Relaxed surfaces of Sr2SiAl2O7 (P-421m)

Miller indices refer to the conventional cell with roughly a = 7.8 Å, c = 5.3 Å. A slab's termination, or an adsorbate's site, needn't be the most stable one. Unless it was free, the lattice is the bulk crystal's, which may come from another functional.

A (201) slab (16 Al, 56 O, 8 Si and 16 Sr atoms), relaxed in r2SCAN:
96
Lattice="7.7557 0 0 0 13.2245 0 0 0 27.822" pbc="T T F"
O 4.364 2.302 7.856
O 6.686 8.286 7.988
O 2.898 4.529 8.335
Sr 4.978 5.688 8.725
Sr 6.836 11.984 8.737
O 3.991 7.851 8.826
Si 3.436 3.143 8.913
Al 5.304 8.94 8.882
O 0.635 10.103 9.021
Al 5.636 2.118 9.1
Si 0.043 8.639 9.145
O 4.951 10.564 9.169
O 1.049 13.169 9.168
O 7.303 2.57 9.436
O 1.158 7.501 9.446
O 5.38 0.504 9.624
Sr 2.628 11.4 9.692
Al 0.852 1.445 9.928
O 2.286 2.486 9.886
Sr 1.089 4.979 9.866
O 4.716 3.431 9.971
Al 2.781 7.868 10.089
O 6.618 8.588 10.417
O 6.562 5.729 10.514
O 3.192 6.3 10.891
O 2.857 9.246 11.102
Al 5.213 0.197 11.323
Al 6.546 7.13 11.501
O 6.641 12.324 11.494
O 0.602 1.156 11.742
O 3.916 12.308 11.665
Sr 6.465 3.538 11.841
Sr 5.105 10.098 11.929
O 1.078 4.457 12.29
O 5.134 1.575 12.36
Si 3.832 6.343 12.395
O 5.044 7.437 12.414
O 1.349 11.852 12.373
Si 0.12 12.928 12.358
Sr 2.739 2.59 12.649
O 0.014 7.209 12.733
O 4.43 4.89 12.87
Sr 1.342 9.349 13.029
Al 2.919 12.284 13.088
Al 1.045 5.888 13.241
O 2.62 6.734 13.425
O 6.733 10.057 13.767
O 3.454 10.745 13.903
O 7.332 13.009 13.919
O 2.855 0.473 14.055
O 6.498 3.796 14.397
Al 4.923 4.641 14.581
Al 6.797 11.47 14.734
Sr 5.219 1.18 14.793
O 0.552 5.64 14.952
O 3.892 3.32 15.089
Sr 6.617 7.939 15.173
O 1.166 3.093 15.408
Si 7.709 4.187 15.427
O 5.226 11.902 15.449
O 4.955 6.072 15.532
O 1.256 8.954 15.462
Si 3.998 10.826 15.464
Sr 1.228 0.431 15.893
Sr 2.587 6.992 15.981
O 4.48 9.373 16.08
O 0.038 11.446 16.157
Al 2.668 3.4 16.321
O 2.763 11.43 16.328
Al 1.335 10.332 16.499
O 6.734 1.283 16.72
O 7.07 4.23 16.931
O 2.685 4.8 17.308
O 2.74 1.942 17.405
Al 6.659 2.662 17.733
O 0.839 7.099 17.851
O 6.164 8.043 17.936
Al 4.73 9.085 17.894
Sr 4.967 5.551 17.956
Sr 6.506 12.354 18.13
O 1.502 10.026 18.198
O 5.036 3.028 18.376
O 3.425 7.959 18.386
Si 3.921 1.89 18.677
Al 1.758 8.412 18.722
O 4.926 10.585 18.654
O 1.073 13.19 18.653
O 4.513 0.426 18.801
Al 1.426 1.589 18.94
Si 7.314 7.387 18.909
O 0.113 2.679 18.996
Sr 1.1 4.842 19.097
Sr 2.959 11.77 19.085
O 6.776 6 19.487
O 2.808 2.244 19.834
O 0.486 8.227 19.966

A (101) slab (12 Al, 42 O, 6 Si and 12 Sr atoms), relaxed in r2SCAN:
72
Lattice="7.7557 0 0 0 9.4252 0 0 0 28.652" pbc="T T F"
O 6.792 6.521 7.57
O 3.964 5.558 8.137
Sr 1.148 2.633 8.396
Al 5.306 6.508 8.507
O 1.182 5.088 8.648
Si 0.043 6.252 8.821
O 6.724 2.629 9.098
Al 2.841 5.134 9.355
O 0.571 7.634 9.416
O 4.958 7.89 9.483
Sr 6.657 0.168 9.65
O 3.092 3.364 9.676
O 6.607 5.539 9.846
O 1.203 1.114 10.321
Al 6.542 3.787 10.347
Sr 2.646 8.496 10.304
O 2.847 6.025 10.834
O 4.473 1.339 10.958
Si 3.827 2.846 11.038
O 5.069 3.857 11.379
O 0.021 3.497 11.595
Al 1.096 2.111 11.725
Sr 5.079 6.512 11.737
O 6.547 9.167 12.105
O 2.666 2.842 12.205
Al 4.961 0.534 12.484
O 3.899 8.586 12.522
Sr 1.276 5.446 12.597
O 1.213 8.109 12.88
O 0.607 1.256 13.245
Si 7.753 9.156 13.215
O 6.66 5.946 13.484
Al 2.781 8.142 13.767
O 4.992 1.52 13.886
Sr 6.525 3.437 13.92
O 3.211 6.404 14.021
O 7.089 8.666 14.631
Sr 2.647 2.207 14.732
O 1.114 4.124 14.766
Al 6.659 6.927 14.885
O 2.782 9.123 15.168
O 4.485 4.388 15.407
Si 3.875 5.913 15.437
O 5.091 6.96 15.772
Sr 5.154 0.198 16.054
O 0.021 6.484 16.13
Al 1.084 5.11 16.168
O 6.544 2.801 16.447
O 2.669 5.902 16.547
Al 4.974 3.533 16.927
Sr 1.202 8.558 16.914
O 3.899 2.147 17.057
O 1.191 1.787 17.273
Si 7.705 2.798 17.614
O 0.595 4.305 17.694
O 6.725 9.044 17.818
Al 2.664 1.857 18.305
O 5.081 4.53 18.331
Sr 6.524 6.573 18.348
O 2.729 0.105 18.806
O 6.97 2.279 18.976
Sr 2.779 5.476 19.002
O 1.08 7.179 19.168
O 4.449 7.435 19.236
Al 6.719 0.51 19.297
O 2.846 3.015 19.554
Si 3.921 8.817 19.831
O 5.06 0.556 20.004
Al 1.428 8.561 20.145
Sr 5.026 3.011 20.256
O 0.087 0.086 20.515
O 2.914 8.548 21.082

A (102) slab (20 Al, 70 O, 10 Si and 20 Sr atoms), relaxed in r2SCAN:
120
Lattice="7.7557 0 0 0 16.4099 0 0 0 30.0057" pbc="T T F"
Sr 1.144 15.05 8.012
O 6.805 2.561 8.215
O 4 1.489 8.518
O 6.643 14.967 8.623
Sr 6.5 12.627 8.737
O 1.209 0.93 8.882
Al 5.33 2.317 9.143
O 0.973 13.087 9.315
Si 0.072 2.009 9.357
O 3.112 15.369 9.38
Al 2.87 0.753 9.573
O 4.577 13.121 10.117
O 6.647 1.064 10.196
Al 6.53 15.664 10.195
O 0.6 3.21 10.258
O 4.972 3.392 10.441
Sr 1.187 7.536 10.533
Si 3.841 14.509 10.569
O 6.551 11.269 10.721
O 3.847 10.53 11.005
Al 1.073 13.536 10.98
Sr 6.661 4.966 11.141
O 2.855 1.204 11.236
O 1.142 9.866 11.248
O 5.044 15.444 11.182
O 6.778 7.487 11.255
Al 4.915 11.797 11.334
O 0.004 14.938 11.25
Sr 2.664 3.705 11.414
O 2.642 14.139 11.624
Si 7.712 10.85 11.798
O 1.227 5.624 12.016
O 3.083 7.986 11.955
Al 2.77 9.774 12.069
O 0.623 12.302 12.223
Sr 5.086 1.431 12.276
O 4.537 5.731 12.667
Sr 1.295 0.111 12.769
Al 6.633 8.22 12.805
O 4.98 12.424 12.942
O 6.997 9.989 12.997
Si 3.858 7.156 13.13
O 6.567 3.841 13.356
Sr 6.537 14.217 13.469
O 3.905 3.218 13.569
Al 1.142 6.183 13.648
O 6.684 0.376 13.748
O 5.077 8.082 13.699
O 2.718 10.296 13.713
O 1.229 2.579 13.766
Al 4.986 4.533 13.925
O 0.009 7.473 13.935
Sr 2.645 12.796 13.876
O 2.713 6.802 14.259
O 3.253 0.685 14.375
Si 0.031 3.502 14.4
O 1.138 14.662 14.459
Al 2.799 2.417 14.633
Sr 5.092 10.51 14.669
O 0.69 4.926 14.859
O 4.568 14.81 15.147
Sr 1.215 9.226 15.336
Al 6.677 0.91 15.373
O 5.016 5.075 15.546
O 7.131 2.641 15.631
Si 3.909 16.234 15.606
O 6.591 12.934 15.746
Sr 6.523 6.94 16.13
O 3.887 12.263 16.071
Al 1.108 15.204 16.08
O 5.107 0.748 16.24
O 2.806 2.95 16.258
O 6.595 9.44 16.293
O 1.2 11.654 16.307
O 0.027 0.108 16.437
Al 5.02 13.554 16.358
Sr 2.659 5.519 16.537
O 2.689 15.895 16.649
Si 7.736 12.58 16.875
O 3.119 9.747 17.009
O 1.102 7.313 17.064
Sr 5.172 3.215 17.236
Al 2.756 11.516 17.2
O 0.659 14.006 17.339
Sr 1.209 1.896 17.729
O 4.5 7.434 17.782
Al 6.648 9.962 17.937
O 5.105 14.113 17.99
O 6.961 11.751 18.05
Si 3.834 8.886 18.207
O 6.52 5.597 18.381
Sr 6.541 16.031 18.591
Al 1.037 7.94 18.672
O 6.733 2.122 18.77
O 1.166 4.292 18.824
O 3.882 4.799 18.755
O 5.02 9.871 18.758
O 2.9 12.249 18.75
Sr 2.784 14.771 18.865
Al 4.951 6.2 19.026
O 7.725 9.206 19
O 2.673 8.468 19.285
Si 7.719 5.228 19.436
Sr 5.065 12.201 19.473
O 1.094 16.344 19.565
O 4.478 0.116 19.747
O 2.77 2.262 19.81
Al 2.653 4.072 19.811
O 0.699 6.616 19.889
Al 6.748 2.573 20.432
Si 3.95 1.317 20.649
O 6.99 4.367 20.625
O 4.851 6.65 20.69
Al 1.452 1.01 20.863
O 5.087 2.396 21.124
Sr 2.623 7.109 21.269
O 2.765 4.769 21.383
O 0.122 1.837 21.488
O 2.927 0.766 21.79
Sr 5.021 4.686 21.994

A (001) slab (8 Al, 28 O, 4 Si and 8 Sr atoms), relaxed in r2SCAN:
48
Lattice="7.7557 0 0 0 7.7557 0 0 0 25.9885" pbc="T T F"
Sr 2.665 1.212 8.055
Sr 5.09 6.543 8.055
O 4.917 1.039 8.689
O 2.839 6.717 8.689
O 0 3.878 9.43
O 0.749 1.168 9.479
O 2.71 3.129 9.479
O 5.046 4.626 9.479
O 7.007 6.588 9.479
Al 1.064 2.814 10.207
Al 6.692 4.942 10.207
Si 0 0 10.347
Si 3.878 3.878 10.347
Al 5.016 1.138 10.418
Al 2.74 6.618 10.418
O 3.878 0 11.124
O 6.567 0.713 11.217
O 4.59 2.689 11.217
O 3.165 5.067 11.217
O 1.189 7.043 11.217
O 1.118 2.76 11.927
O 6.638 4.995 11.927
Sr 2.663 1.215 13.034
Sr 6.541 2.663 12.955
Sr 1.215 5.093 12.955
Sr 5.093 6.541 13.034
O 4.995 1.118 14.062
O 2.76 6.638 14.062
O 0.713 1.189 14.772
O 2.689 3.165 14.772
O 5.067 4.59 14.772
O 7.043 6.567 14.772
O 0 3.878 14.865
Si 0 0 15.642
Al 1.138 2.74 15.57
Si 3.878 3.878 15.642
Al 6.618 5.016 15.57
Al 4.942 1.064 15.781
Al 2.814 6.692 15.781
O 6.588 0.749 16.51
O 4.626 2.71 16.51
O 3.129 5.046 16.51
O 1.168 7.007 16.51
O 3.878 0 16.558
O 1.039 2.839 17.3
O 6.717 4.917 17.3
Sr 6.543 2.665 17.933
Sr 1.212 5.09 17.933
